Relaxed surfaces of SbK3O (P3m1)

Miller indices refer to the conventional cell with roughly a = 6.0 Å, c = 14.7 Å. A slab's termination, or an adsorbate's site, needn't be the most stable one. Unless it was free, the lattice is the bulk crystal's, which may come from another functional.

A (0001) slab (9 K, 3 O and 3 Sb atoms), relaxed in r2SCAN+rVV10 with the first 4 atoms held:
15
Lattice="6.1115 0 0 -3.0557 5.2927 0 0 0 28.3561" pbc="T T F"
K 0 0 11.699
Sb 0 3.528 13.657
K 3.056 1.764 14.859
K 0 0 15.08
K 3.056 1.764 7.825
Sb 0 0 8.537
O 1.43 0.826 9.514
O 4.681 0.826 9.514
O 3.056 3.641 9.514
K 0 3.528 9.876
K 3.056 1.764 11.196
K 0 3.528 17.152
Sb 3.056 1.764 18.839
K 0 0 19.106
K 0 3.528 20.627

A (0001) slab (9 K, 3 O and 3 Sb atoms), relaxed in r2SCAN+rVV10 with the first 6 atoms held:
15
Lattice="6.1115 0 0 -3.0557 5.2927 0 0 0 28.1292" pbc="T T F"
K 3.056 1.764 13.049
Sb 0 0 13.788
O 1.43 0.826 14.755
O 4.681 0.826 14.755
O 3.056 3.641 14.755
K 0 3.528 15.26
K 0 3.528 7.599
Sb 3.056 1.764 9.39
K 0 0 9.639
K 0 3.528 11.114
K 3.056 1.764 16.384
K 0 0 16.968
Sb 0 3.528 19.051
K 3.056 1.764 19.788
K 0 0 20.512
